Relaxed surfaces of Mg6Cu16Si7 (Fm-3m)

Miller indices refer to the conventional cell with roughly a = 11.5 Å. A slab's termination, or an adsorbate's site, needn't be the most stable one. Unless it was free, the lattice is the bulk crystal's, which may come from another functional.

A (111) slab (32 Cu, 12 Mg and 14 Si atoms), relaxed in r2SCAN with the first 29 atoms held:
58
Lattice="8.1912 0 0 -4.0956 7.0938 0 0 0 26.5158" pbc="T T F"
Mg -1.603 3.804 6.008
Mg 1.603 3.804 6.008
Mg 0 6.58 6.008
Cu 0 1.596 6.253
Cu -2.713 6.296 6.253
Cu 2.713 6.296 6.253
Cu 4.096 2.365 6.515
Si 2.099 1.212 7.123
Si 6.092 1.212 7.123
Si 4.096 4.67 7.123
Cu 0 0 8.225
Cu 4.096 0.809 8.432
Cu 2.749 3.142 8.432
Cu 5.442 3.142 8.432
Mg 0 2.808 8.658
Mg -1.663 5.69 8.658
Mg 1.663 5.69 8.658
Cu 1.966 1.135 9.812
Cu 6.225 1.135 9.812
Cu 4.096 4.823 9.812
Si 0 0 10.615
Si 4.096 0 10.615
Cu 4.096 2.365 10.584
Si -2.048 3.547 10.615
Si 2.048 3.547 10.615
Cu 0 4.729 10.646
Cu 0 2.27 11.418
Cu -2.129 5.959 11.418
Cu 2.129 5.959 11.418
Mg 2.43 1.403 12.593
Mg 5.761 1.403 12.593
Mg 4.096 4.288 12.593
Cu -1.342 3.955 12.834
Cu 1.342 3.955 12.834
Cu 0 6.278 12.834
Cu 0 0 13.05
Si 0 2.355 13.958
Si -2.056 5.916 13.958
Si 2.056 5.916 13.958
Cu 0 4.729 14.868
Cu 1.357 0.783 15.125
Cu 6.834 0.783 15.125
Cu 4.096 5.527 15.125
Mg 4.096 0.457 15.255
Mg 2.444 3.318 15.255
Mg 5.747 3.318 15.255
Cu 0 2.429 16.598
Cu -1.992 5.879 16.598
Cu 1.992 5.879 16.598
Si 0 4.729 17.247
Cu 0 0 17.267
Si 2.084 1.203 17.362
Si 6.107 1.203 17.362
Si 4.096 4.687 17.362
Cu 4.096 2.365 17.582
Cu -1.98 3.586 17.768
Cu 1.98 3.586 17.768
Cu 0 7.015 17.768

A (111) slab (32 Cu, 12 Mg and 14 Si atoms), relaxed in r2SCAN with the first 29 atoms held:
58
Lattice="8.1912 0 0 -4.0956 7.0938 0 0 0 26.5158" pbc="T T F"
Cu -1.981 3.586 6.251
Cu 1.981 3.586 6.251
Cu 0 7.016 6.251
Cu 4.096 2.365 6.442
Si 2.084 1.203 6.66
Si 6.107 1.203 6.66
Si 4.096 4.688 6.66
Cu 0 0 6.755
Si 0 4.729 6.764
Cu 0 2.429 7.421
Cu -1.992 5.879 7.421
Cu 1.992 5.879 7.421
Mg 4.096 0.46 8.762
Mg 2.447 3.317 8.762
Mg 5.745 3.317 8.762
Cu 1.353 0.781 8.899
Cu 6.838 0.781 8.899
Cu 4.096 5.532 8.899
Cu 0 4.729 9.144
Si 0 2.365 10.057
Si -2.048 5.911 10.057
Si 2.048 5.911 10.057
Cu 0 0 10.993
Cu -1.34 3.955 11.182
Cu 1.34 3.955 11.182
Cu 0 6.277 11.182
Mg 2.429 1.402 11.418
Mg 5.763 1.402 11.418
Mg 4.096 4.289 11.418
Cu 0 2.269 12.611
Cu -2.13 5.959 12.611
Cu 2.13 5.959 12.611
Cu 0 4.729 13.327
Si 0 0 13.404
Cu 4.096 2.365 13.443
Si -2.047 3.548 13.397
Si 2.047 3.548 13.397
Si 0 7.092 13.397
Cu 1.952 1.127 14.237
Cu 6.24 1.127 14.237
Cu 4.096 4.84 14.237
Mg 0 2.82 15.361
Mg -1.653 5.684 15.361
Mg 1.653 5.684 15.361
Cu 4.096 0.806 15.584
Cu 2.746 3.144 15.584
Cu 5.445 3.144 15.584
Cu 0 0 15.799
Si 2.098 1.211 16.895
Si 6.094 1.211 16.895
Si 4.096 4.672 16.895
Cu 4.096 2.365 17.5
Cu 0 1.597 17.772
Cu -2.713 6.295 17.772
Cu 2.713 6.295 17.772
Mg -1.598 3.807 18.003
Mg 1.598 3.807 18.003
Mg 0 6.574 18.003

A (111) slab with Cl added as an adsorbate (1 Cl, 32 Cu, 12 Mg and 14 Si atoms), relaxed in r2SCAN with the first 29 atoms held:
59
Lattice="8.1912 0 0 -4.0956 7.0938 0 0 0 26.5158" pbc="T T F"
Cu -1.981 3.586 6.251
Cu 1.981 3.586 6.251
Cu 0 7.016 6.251
Cu 4.096 2.365 6.442
Si 2.084 1.203 6.66
Si 6.107 1.203 6.66
Si 4.096 4.688 6.66
Cu 0 0 6.755
Si 0 4.729 6.764
Cu 0 2.429 7.421
Cu -1.992 5.879 7.421
Cu 1.992 5.879 7.421
Mg 4.096 0.46 8.762
Mg 2.447 3.317 8.762
Mg 5.745 3.317 8.762
Cu 1.353 0.781 8.899
Cu 6.838 0.781 8.899
Cu 4.096 5.532 8.899
Cu 0 4.729 9.144
Si 0 2.365 10.057
Si -2.048 5.911 10.057
Si 2.048 5.911 10.057
Cu 0 0 10.993
Cu -1.34 3.955 11.182
Cu 1.34 3.955 11.182
Cu 0 6.277 11.182
Mg 2.429 1.402 11.418
Mg 5.763 1.402 11.418
Mg 4.096 4.289 11.418
Cu -0.001 2.276 12.608
Cu -2.125 5.956 12.613
Cu 2.124 5.957 12.608
Cu 0.001 4.729 13.347
Si 4.1 0.004 13.399
Si 8.189 0.001 13.374
Si 2.049 3.546 13.412
Si 6.143 3.541 13.399
Cu 4.098 2.363 13.46
Cu 1.949 1.127 14.231
Cu 6.246 1.123 14.241
Cu 4.094 4.843 14.231
Mg 0.012 2.818 15.376
Mg -1.658 5.686 15.35
Mg 1.661 5.675 15.376
Cu 4.108 0.808 15.611
Cu 2.758 3.137 15.626
Cu 5.45 3.132 15.611
Cu -4.088 7.089 15.756
Si 2.056 1.168 16.775
Si 4.112 4.729 16.775
Si 6.136 1.187 16.857
Cu 4.134 2.342 17.545
Cu 0.021 1.577 17.771
Cu -2.71 6.294 17.773
Cu 2.74 6.287 17.771
Mg -1.581 3.802 18.024
Mg 0.012 6.562 18.024
Mg 1.779 3.702 18.264
Cl 3.493 2.712 19.729

A (111) slab with Cl added as an adsorbate (1 Cl, 32 Cu, 12 Mg and 14 Si atoms), relaxed in r2SCAN with the first 29 atoms held:
59
Lattice="8.1912 0 0 -4.0956 7.0938 0 0 0 26.5158" pbc="T T F"
Cu -1.981 3.586 6.251
Cu 1.981 3.586 6.251
Cu 0 7.016 6.251
Cu 4.096 2.365 6.442
Si 2.084 1.203 6.66
Si 6.107 1.203 6.66
Si 4.096 4.688 6.66
Cu 0 0 6.755
Si 0 4.729 6.764
Cu 0 2.429 7.421
Cu -1.992 5.879 7.421
Cu 1.992 5.879 7.421
Mg 4.096 0.46 8.762
Mg 2.447 3.317 8.762
Mg 5.745 3.317 8.762
Cu 1.353 0.781 8.899
Cu 6.838 0.781 8.899
Cu 4.096 5.532 8.899
Cu 0 4.729 9.144
Si 0 2.365 10.057
Si -2.048 5.911 10.057
Si 2.048 5.911 10.057
Cu 0 0 10.993
Cu -1.34 3.955 11.182
Cu 1.34 3.955 11.182
Cu 0 6.277 11.182
Mg 2.429 1.402 11.418
Mg 5.763 1.402 11.418
Mg 4.096 4.289 11.418
Cu 0.002 2.272 12.613
Cu -2.128 5.959 12.613
Cu 2.132 5.96 12.617
Cu 0.008 4.734 13.342
Si 0.006 0.004 13.402
Si 4.099 0.003 13.398
Cu 4.099 2.367 13.445
Si 2.052 3.549 13.398
Si -2.039 3.552 13.38
Cu 1.959 1.131 14.246
Cu 6.249 1.138 14.231
Cu 4.11 4.843 14.231
Mg 0.005 2.84 15.374
Mg -1.633 5.678 15.374
Mg 1.681 5.699 15.381
Cu 4.102 0.799 15.589
Cu 5.454 3.149 15.558
Cu 2.743 3.153 15.589
Cu 0.042 0.024 15.792
Si 6.109 1.239 16.845
Si 4.128 4.671 16.845
Si 2.095 1.21 16.906
Cu 4.1 2.367 17.497
Cu 0.003 1.633 17.781
Cu -2.679 6.28 17.781
Cu 2.883 6.394 17.8
Mg -1.643 3.78 18.023
Mg 1.665 3.736 18.076
Mg -0.028 6.668 18.076
Cl 1.583 5.643 19.703

A (111) slab with Cl added as an adsorbate (1 Cl, 32 Cu, 12 Mg and 14 Si atoms), relaxed in r2SCAN with the first 29 atoms held:
59
Lattice="8.1912 0 0 -4.0956 7.0938 0 0 0 26.5158" pbc="T T F"
Cu -1.981 3.586 6.251
Cu 1.981 3.586 6.251
Cu 0 7.016 6.251
Cu 4.096 2.365 6.442
Si 2.084 1.203 6.66
Si 6.107 1.203 6.66
Si 4.096 4.688 6.66
Cu 0 0 6.755
Si 0 4.729 6.764
Cu 0 2.429 7.421
Cu -1.992 5.879 7.421
Cu 1.992 5.879 7.421
Mg 4.096 0.46 8.762
Mg 2.447 3.317 8.762
Mg 5.745 3.317 8.762
Cu 1.353 0.781 8.899
Cu 6.838 0.781 8.899
Cu 4.096 5.532 8.899
Cu 0 4.729 9.144
Si 0 2.365 10.057
Si -2.048 5.911 10.057
Si 2.048 5.911 10.057
Cu 0 0 10.993
Cu -1.34 3.955 11.182
Cu 1.34 3.955 11.182
Cu 0 6.277 11.182
Mg 2.429 1.402 11.418
Mg 5.763 1.402 11.418
Mg 4.096 4.289 11.418
Cu 0 2.273 12.61
Cu -2.127 5.957 12.61
Cu 2.125 5.956 12.608
Cu 0.001 4.73 13.348
Si 4.1 0.001 13.406
Si 6.14 3.545 13.398
Si 2.051 3.55 13.406
Si 4.091 7.091 13.379
Cu 4.099 2.367 13.459
Cu 1.949 1.125 14.217
Cu 6.24 1.116 14.24
Cu 4.087 4.846 14.24
Mg 0.008 2.807 15.357
Mg -1.661 5.698 15.357
Mg 1.64 5.676 15.4
Cu 4.104 0.807 15.616
Cu 2.751 3.151 15.616
Cu 5.465 3.155 15.606
Cu 4.079 7.084 15.774
Si 2.034 1.174 16.735
Si 6.145 1.184 16.831
Si 4.098 4.73 16.831
Cu 4.146 2.394 17.496
Cu 0.018 1.601 17.773
Cu -2.7 6.309 17.773
Cu 2.697 6.286 17.802
Mg -1.525 3.849 18.009
Mg 1.783 3.666 18.242
Mg -0.029 6.804 18.242
Cl 3.646 2.105 19.697

A (111) slab with OH added as an adsorbate (32 Cu, 1 H, 12 Mg, 1 O and 14 Si atoms), relaxed in r2SCAN with the first 29 atoms held:
60
Lattice="8.1912 0 0 -4.0956 7.0938 0 0 0 26.5158" pbc="T T F"
Cu -1.981 3.586 6.251
Cu 1.981 3.586 6.251
Cu 0 7.016 6.251
Cu 4.096 2.365 6.442
Si 2.084 1.203 6.66
Si 6.107 1.203 6.66
Si 4.096 4.688 6.66
Cu 0 0 6.755
Si 0 4.729 6.764
Cu 0 2.429 7.421
Cu -1.992 5.879 7.421
Cu 1.992 5.879 7.421
Mg 4.096 0.46 8.762
Mg 2.447 3.317 8.762
Mg 5.745 3.317 8.762
Cu 1.353 0.781 8.899
Cu 6.838 0.781 8.899
Cu 4.096 5.532 8.899
Cu 0 4.729 9.144
Si 0 2.365 10.057
Si -2.048 5.911 10.057
Si 2.048 5.911 10.057
Cu 0 0 10.993
Cu -1.34 3.955 11.182
Cu 1.34 3.955 11.182
Cu 0 6.277 11.182
Mg 2.429 1.402 11.418
Mg 5.763 1.402 11.418
Mg 4.096 4.289 11.418
Cu 0 2.276 12.615
Cu -2.124 5.956 12.615
Cu 2.124 5.956 12.615
Cu 0 4.729 13.334
Si 0 0 13.37
Cu 4.096 2.365 13.448
Si -2.046 3.548 13.404
Si 2.047 3.548 13.404
Si 0 7.092 13.404
Cu 1.948 1.125 14.243
Cu 6.243 1.125 14.243
Cu 4.096 4.844 14.243
Mg 0 2.836 15.366
Mg -1.639 5.675 15.366
Mg 1.639 5.676 15.366
Cu 4.096 0.818 15.585
Cu 2.756 3.138 15.585
Cu 5.435 3.138 15.585
Cu 0 0 15.699
Si 2.128 1.229 16.946
Si 6.063 1.229 16.946
Si 4.096 4.636 16.946
Cu 4.096 2.365 17.54
Cu 0 1.515 17.696
Cu -2.783 6.336 17.696
Cu 2.783 6.336 17.696
Mg -1.575 3.82 18.011
Mg 1.575 3.82 18.011
Mg 0 6.548 18.011
O 0.001 4.729 19.05
H 0.001 4.729 20.016

A (111) slab with OH added as an adsorbate (32 Cu, 1 H, 12 Mg, 1 O and 14 Si atoms), relaxed in r2SCAN with the first 29 atoms held:
60
Lattice="8.1912 0 0 -4.0956 7.0938 0 0 0 26.5158" pbc="T T F"
Cu -1.981 3.586 6.251
Cu 1.981 3.586 6.251
Cu 0 7.016 6.251
Cu 4.096 2.365 6.442
Si 2.084 1.203 6.66
Si 6.107 1.203 6.66
Si 4.096 4.688 6.66
Cu 0 0 6.755
Si 0 4.729 6.764
Cu 0 2.429 7.421
Cu -1.992 5.879 7.421
Cu 1.992 5.879 7.421
Mg 4.096 0.46 8.762
Mg 2.447 3.317 8.762
Mg 5.745 3.317 8.762
Cu 1.353 0.781 8.899
Cu 6.838 0.781 8.899
Cu 4.096 5.532 8.899
Cu 0 4.729 9.144
Si 0 2.365 10.057
Si -2.048 5.911 10.057
Si 2.048 5.911 10.057
Cu 0 0 10.993
Cu -1.34 3.955 11.182
Cu 1.34 3.955 11.182
Cu 0 6.277 11.182
Mg 2.429 1.402 11.418
Mg 5.763 1.402 11.418
Mg 4.096 4.289 11.418
Cu 0.002 2.272 12.615
Cu -2.127 5.96 12.615
Cu 2.133 5.961 12.608
Cu 0.009 4.734 13.336
Si 0.006 0.004 13.402
Si 4.097 0.006 13.397
Si 2.054 3.546 13.397
Si -2.037 3.553 13.384
Cu 4.098 2.366 13.455
Cu 6.248 1.148 14.22
Cu 4.118 4.837 14.22
Cu 1.96 1.132 14.253
Mg 1.703 5.713 15.338
Mg 0.005 2.848 15.381
Mg -1.627 5.674 15.38
Cu 4.104 0.788 15.601
Cu 5.45 3.147 15.565
Cu 2.734 3.16 15.601
Cu 0.065 0.038 15.784
Si 6.105 1.245 16.848
Si 4.13 4.666 16.848
Si 2.092 1.208 16.914
Cu 4.091 2.362 17.512
Cu -0.001 1.638 17.793
Cu -2.677 6.274 17.793
Cu 2.906 6.408 17.761
Mg -1.672 3.764 18.044
Mg 1.629 3.778 18.07
Mg -0.009 6.615 18.069
O 1.397 5.535 19.055
H 1.589 5.647 19.992

A (110) slab (48 Cu, 18 Mg and 21 Si atoms), relaxed in r2SCAN with the first 45 atoms held:
87
Lattice="8.1912 0 0 0 11.5841 0 0 0 25.2666" pbc="T T F"
Cu 0 1.946 6.017
Cu 0 9.638 6.017
Mg 2.268 5.792 6.354
Mg 5.923 5.792 6.354
Cu 4.096 1.445 6.632
Si 2.029 2.89 6.551
Si 6.162 2.89 6.551
Si 2.029 8.694 6.551
Si 6.162 8.694 6.551
Cu 4.096 10.139 6.632
Mg 1.755 0 6.711
Mg 6.436 0 6.711
Cu 0 4.308 6.786
Cu 0 7.276 6.786
Cu 4.096 3.865 7.222
Cu 4.096 7.719 7.222
Si 4.096 0 8.569
Si 0 5.792 8.631
Si 4.096 5.792 8.629
Cu 2.733 1.948 8.674
Cu 5.458 1.948 8.674
Mg 0 2.32 8.672
Cu 1.964 4.369 8.697
Cu 6.227 4.369 8.697
Cu 1.964 7.215 8.697
Cu 6.227 7.215 8.697
Mg 0 9.264 8.672
Cu 2.733 9.636 8.674
Cu 5.458 9.636 8.674
Cu 4.096 3.844 10.006
Cu 4.096 7.74 10.006
Mg 1.667 0 10.332
Mg 6.524 0 10.332
Cu 0 4.402 10.632
Cu 0 7.182 10.632
Si 2.048 2.896 10.713
Si 6.143 2.896 10.713
Si 2.048 8.688 10.713
Si 6.143 8.688 10.713
Cu 4.096 1.39 10.795
Cu 4.096 10.194 10.795
Mg 2.429 5.792 11.094
Mg 5.763 5.792 11.094
Cu 0 1.948 11.421
Cu 0 9.636 11.421
Si 4.096 0 12.72
Si 0 5.792 12.713
Si 0 0 12.776
Cu 2.114 1.367 12.795
Cu 6.077 1.367 12.795
Mg 4.096 3.397 12.764
Cu 1.343 3.813 12.762
Cu 6.849 3.813 12.762
Cu 1.343 7.771 12.762
Cu 6.849 7.771 12.762
Mg 4.096 8.187 12.764
Cu 2.114 10.217 12.795
Cu 6.077 10.217 12.795
Cu 0 1.929 14.157
Cu 0 9.655 14.157
Mg 2.486 5.792 14.306
Mg 5.705 5.792 14.306
Cu 4.096 1.345 14.688
Cu 4.096 10.239 14.688
Cu 0 4.471 14.803
Cu 0 7.113 14.803
Si 2.021 2.892 14.864
Si 6.17 2.892 14.864
Si 2.021 8.692 14.864
Si 6.17 8.692 14.864
Mg 1.668 0 15.326
Mg 6.524 0 15.326
Cu 4.096 3.785 15.577
Cu 4.096 7.799 15.577
Cu 2 4.53 16.689
Cu 6.191 4.53 16.689
Cu 2 7.054 16.689
Cu 6.191 7.054 16.689
Si 4.096 5.792 16.757
Cu 2.798 1.962 16.855
Cu 5.393 1.962 16.855
Mg 0 2.65 16.903
Si 0 5.792 16.88
Mg 0 8.934 16.903
Cu 2.798 9.622 16.855
Cu 5.393 9.622 16.855
Si 4.096 0 16.964

A (110) slab (48 Cu, 18 Mg and 21 Si atoms), relaxed in r2SCAN with the first 44 atoms held:
87
Lattice="8.1912 0 0 0 11.5841 0 0 0 25.2666" pbc="T T F"
Si 4.096 0 5.804
Cu 2.794 1.957 5.918
Cu 5.397 1.957 5.918
Mg 0 2.635 5.865
Si 0 5.792 5.875
Mg 0 8.949 5.865
Cu 2.794 9.627 5.918
Cu 5.397 9.627 5.918
Si 4.096 5.792 6
Cu 1.999 4.528 6.07
Cu 6.192 4.528 6.07
Cu 1.999 7.056 6.07
Cu 6.192 7.056 6.07
Cu 4.096 3.788 7.186
Cu 4.096 7.796 7.186
Mg 1.676 0 7.472
Mg 6.515 0 7.472
Si 2.019 2.895 7.907
Si 6.172 2.895 7.907
Cu 0 4.463 7.945
Cu 0 7.121 7.945
Si 2.019 8.689 7.907
Si 6.172 8.689 7.907
Cu 4.096 1.364 8.078
Cu 4.096 10.22 8.078
Mg 2.488 5.792 8.445
Mg 5.703 5.792 8.445
Cu 0 1.929 8.626
Cu 0 9.656 8.626
Si 0 0 10.006
Si 4.096 0 10.006
Cu 2.129 1.39 10.006
Cu 6.062 1.39 10.006
Mg 4.096 3.435 10.006
Cu 1.34 3.844 10.006
Cu 6.851 3.844 10.006
Si 0 5.792 10.006
Cu 1.34 7.74 10.006
Cu 6.851 7.74 10.006
Mg 4.096 8.149 10.006
Cu 2.129 10.194 10.006
Cu 6.062 10.194 10.006
Cu 0 1.948 11.346
Cu 0 9.636 11.346
Mg 2.447 5.792 11.685
Mg 5.744 5.792 11.685
Cu 4.096 1.386 11.983
Si 2.055 2.899 12.04
Si 6.136 2.899 12.04
Si 2.055 8.685 12.04
Si 6.136 8.685 12.04
Cu 4.096 10.198 11.983
Cu 0 4.419 12.145
Cu 0 7.165 12.145
Mg 1.681 0 12.437
Mg 6.51 0 12.437
Cu 4.096 3.836 12.8
Cu 4.096 7.748 12.8
Cu 2.729 1.949 14.093
Cu 5.462 1.949 14.093
Mg 0 2.324 14.091
Cu 1.962 4.368 14.077
Cu 6.229 4.368 14.077
Si 0 5.792 14.15
Cu 1.962 7.216 14.077
Cu 6.229 7.216 14.077
Mg 0 9.26 14.091
Cu 2.729 9.635 14.093
Cu 5.462 9.635 14.093
Si 4.096 0 14.194
Si 4.096 5.792 14.156
Cu 4.096 3.861 15.554
Cu 4.096 7.723 15.554
Mg 1.749 0 16.038
Mg 6.442 0 16.038
Cu 0 4.298 15.985
Cu 0 7.286 15.985
Cu 4.096 1.438 16.133
Cu 4.096 10.146 16.133
Si 2.028 2.884 16.218
Si 6.163 2.884 16.218
Si 2.028 8.7 16.218
Si 6.163 8.7 16.218
Mg 2.265 5.792 16.417
Mg 5.926 5.792 16.417
Cu 0 1.939 16.755
Cu 0 9.645 16.755

A (110) slab with Cl added as an adsorbate (1 Cl, 48 Cu, 18 Mg and 21 Si atoms), relaxed in r2SCAN with the first 45 atoms held:
88
Lattice="8.1912 0 0 0 11.5841 0 0 0 25.2666" pbc="T T F"
Cu 0 1.946 6.017
Cu 0 9.638 6.017
Mg 2.268 5.792 6.354
Mg 5.923 5.792 6.354
Cu 4.096 1.445 6.632
Si 2.029 2.89 6.551
Si 6.162 2.89 6.551
Si 2.029 8.694 6.551
Si 6.162 8.694 6.551
Cu 4.096 10.139 6.632
Mg 1.755 0 6.711
Mg 6.436 0 6.711
Cu 0 4.308 6.786
Cu 0 7.276 6.786
Cu 4.096 3.865 7.222
Cu 4.096 7.719 7.222
Si 4.096 0 8.569
Si 0 5.792 8.631
Si 4.096 5.792 8.629
Cu 2.733 1.948 8.674
Cu 5.458 1.948 8.674
Mg 0 2.32 8.672
Cu 1.964 4.369 8.697
Cu 6.227 4.369 8.697
Cu 1.964 7.215 8.697
Cu 6.227 7.215 8.697
Mg 0 9.264 8.672
Cu 2.733 9.636 8.674
Cu 5.458 9.636 8.674
Cu 4.096 3.844 10.006
Cu 4.096 7.74 10.006
Mg 1.667 0 10.332
Mg 6.524 0 10.332
Cu 0 4.402 10.632
Cu 0 7.182 10.632
Si 2.048 2.896 10.713
Si 6.143 2.896 10.713
Si 2.048 8.688 10.713
Si 6.143 8.688 10.713
Cu 4.096 1.39 10.795
Cu 4.096 10.194 10.795
Mg 2.429 5.792 11.094
Mg 5.763 5.792 11.094
Cu 0 1.948 11.421
Cu 0 9.636 11.421
Si 4.094 0.012 12.722
Si 0.004 5.785 12.703
Si 0 0.007 12.766
Cu 2.107 1.374 12.798
Cu 6.084 1.371 12.789
Mg 4.085 3.378 12.777
Cu 1.339 3.802 12.782
Cu 6.855 3.803 12.779
Cu 1.342 7.769 12.757
Cu 6.855 7.764 12.753
Mg 4.098 8.192 12.756
Cu 2.119 10.214 12.78
Cu 6.074 10.221 12.783
Cu -0.001 9.657 14.147
Cu 8.183 1.901 14.222
Mg 2.493 5.812 14.282
Mg 5.712 5.798 14.309
Cu 4.042 1.34 14.719
Cu 4.112 10.23 14.666
Cu 0.002 4.467 14.831
Cu 8.19 7.116 14.788
Si 6.17 8.698 14.837
Si 2.013 2.874 14.888
Si 6.151 2.889 14.87
Si 2.022 8.704 14.851
Mg 1.698 11.559 15.27
Mg 6.502 11.574 15.294
Cu 4.094 7.803 15.547
Cu 4.071 3.777 15.59
Cu 1.983 4.624 16.588
Cu 6.156 4.574 16.68
Si 4.081 5.813 16.737
Cu 1.996 7.1 16.689
Cu 6.174 7.086 16.686
Cu 5.348 1.965 16.835
Cu 2.808 9.62 16.846
Cu 5.419 9.591 16.844
Si 8.168 5.847 16.88
Mg 0.002 8.929 16.911
Si 4.151 11.54 16.934
Cu 2.806 1.929 16.958
Mg 8.095 2.748 16.963
Cl 1.254 1.932 18.669

A (110) slab with Cl added as an adsorbate (1 Cl, 48 Cu, 18 Mg and 21 Si atoms), relaxed in r2SCAN with the first 44 atoms held:
88
Lattice="8.1912 0 0 0 11.5841 0 0 0 25.2666" pbc="T T F"
Si 4.096 0 5.804
Cu 2.794 1.957 5.918
Cu 5.397 1.957 5.918
Mg 0 2.635 5.865
Si 0 5.792 5.875
Mg 0 8.949 5.865
Cu 2.794 9.627 5.918
Cu 5.397 9.627 5.918
Si 4.096 5.792 6
Cu 1.999 4.528 6.07
Cu 6.192 4.528 6.07
Cu 1.999 7.056 6.07
Cu 6.192 7.056 6.07
Cu 4.096 3.788 7.186
Cu 4.096 7.796 7.186
Mg 1.676 0 7.472
Mg 6.515 0 7.472
Si 2.019 2.895 7.907
Si 6.172 2.895 7.907
Cu 0 4.463 7.945
Cu 0 7.121 7.945
Si 2.019 8.689 7.907
Si 6.172 8.689 7.907
Cu 4.096 1.364 8.078
Cu 4.096 10.22 8.078
Mg 2.488 5.792 8.445
Mg 5.703 5.792 8.445
Cu 0 1.929 8.626
Cu 0 9.656 8.626
Si 0 0 10.006
Si 4.096 0 10.006
Cu 2.129 1.39 10.006
Cu 6.062 1.39 10.006
Mg 4.096 3.435 10.006
Cu 1.34 3.844 10.006
Cu 6.851 3.844 10.006
Si 0 5.792 10.006
Cu 1.34 7.74 10.006
Cu 6.851 7.74 10.006
Mg 4.096 8.149 10.006
Cu 2.129 10.194 10.006
Cu 6.062 10.194 10.006
Cu 0 1.948 11.346
Cu 0 9.636 11.346
Mg 2.433 5.792 11.734
Mg 5.759 5.792 11.736
Cu 4.095 1.411 11.973
Si 2.057 2.917 12.04
Si 6.134 2.917 12.04
Si 2.057 8.667 12.04
Si 6.134 8.667 12.04
Cu 4.095 10.173 11.973
Cu 0 4.416 12.147
Cu 0 7.168 12.147
Mg 1.691 0 12.404
Mg 6.498 0 12.402
Cu 4.095 3.854 12.841
Cu 4.095 7.73 12.841
Si 4.096 0 14.13
Cu 2.723 1.933 14.065
Cu 5.467 1.934 14.065
Mg 0 2.216 14.059
Si 8.189 5.792 14.12
Mg 0 9.368 14.059
Cu 2.723 9.651 14.065
Cu 5.467 9.65 14.065
Cu 1.953 4.346 14.154
Cu 6.235 4.345 14.158
Si 4.093 5.792 14.211
Cu 1.953 7.238 14.154
Cu 6.235 7.239 14.158
Cu 4.092 3.87 15.625
Cu 4.092 7.714 15.625
Cu 8.19 4.108 15.855
Cu 8.19 7.476 15.855
Mg 1.776 0 15.985
Mg 6.411 0 15.985
Cu 4.093 1.417 16.096
Cu 4.093 10.167 16.096
Si 2.034 2.791 16.198
Si 6.151 2.792 16.198
Si 2.034 8.793 16.198
Si 6.151 8.792 16.198
Mg 2.218 5.792 16.484
Mg 5.965 5.792 16.489
Cu 8.188 1.825 16.76
Cu 8.188 9.759 16.76
Cl 8.171 5.792 17.839

A (110) slab with Cl added as an adsorbate (1 Cl, 48 Cu, 18 Mg and 21 Si atoms), relaxed in r2SCAN with the first 44 atoms held:
88
Lattice="8.1912 0 0 0 11.5841 0 0 0 25.2666" pbc="T T F"
Si 4.096 0 5.804
Cu 2.794 1.957 5.918
Cu 5.397 1.957 5.918
Mg 0 2.635 5.865
Si 0 5.792 5.875
Mg 0 8.949 5.865
Cu 2.794 9.627 5.918
Cu 5.397 9.627 5.918
Si 4.096 5.792 6
Cu 1.999 4.528 6.07
Cu 6.192 4.528 6.07
Cu 1.999 7.056 6.07
Cu 6.192 7.056 6.07
Cu 4.096 3.788 7.186
Cu 4.096 7.796 7.186
Mg 1.676 0 7.472
Mg 6.515 0 7.472
Si 2.019 2.895 7.907
Si 6.172 2.895 7.907
Cu 0 4.463 7.945
Cu 0 7.121 7.945
Si 2.019 8.689 7.907
Si 6.172 8.689 7.907
Cu 4.096 1.364 8.078
Cu 4.096 10.22 8.078
Mg 2.488 5.792 8.445
Mg 5.703 5.792 8.445
Cu 0 1.929 8.626
Cu 0 9.656 8.626
Si 0 0 10.006
Si 4.096 0 10.006
Cu 2.129 1.39 10.006
Cu 6.062 1.39 10.006
Mg 4.096 3.435 10.006
Cu 1.34 3.844 10.006
Cu 6.851 3.844 10.006
Si 0 5.792 10.006
Cu 1.34 7.74 10.006
Cu 6.851 7.74 10.006
Mg 4.096 8.149 10.006
Cu 2.129 10.194 10.006
Cu 6.062 10.194 10.006
Cu 0 1.948 11.346
Cu 0 9.636 11.346
Mg 2.427 5.792 11.722
Mg 5.765 5.792 11.722
Cu 4.096 1.393 11.971
Si 2.053 2.906 12.038
Si 6.138 2.906 12.038
Si 2.053 8.678 12.038
Si 6.138 8.678 12.038
Cu 4.096 10.191 11.971
Cu 0 4.416 12.141
Cu 0 7.168 12.141
Mg 1.675 0 12.427
Mg 6.516 0 12.428
Cu 4.096 3.839 12.793
Cu 4.096 7.745 12.793
Cu 2.714 1.934 14.073
Cu 5.477 1.935 14.073
Mg 0 2.351 14.096
Cu 1.971 4.389 14.131
Cu 6.22 4.39 14.131
Si 0.001 5.792 14.131
Cu 1.971 7.195 14.131
Cu 6.22 7.194 14.131
Mg 0 9.233 14.096
Cu 2.714 9.65 14.073
Cu 5.477 9.649 14.073
Si 4.096 0 14.169
Si 4.095 5.792 14.184
Cu 4.096 3.771 15.455
Cu 4.096 7.813 15.455
Mg 1.742 0 16.031
Mg 6.45 0 16.03
Cu 0.002 4.346 16.012
Cu 0.002 7.238 16.012
Cu 4.096 1.402 16.122
Cu 4.096 10.182 16.122
Si 2.022 2.863 16.197
Si 6.171 2.863 16.195
Si 2.022 8.721 16.197
Si 6.171 8.721 16.195
Mg 2.33 5.792 16.622
Mg 5.866 5.792 16.622
Cu 0.001 1.954 16.756
Cu 0.001 9.63 16.756
Cl 4.1 5.792 18.267
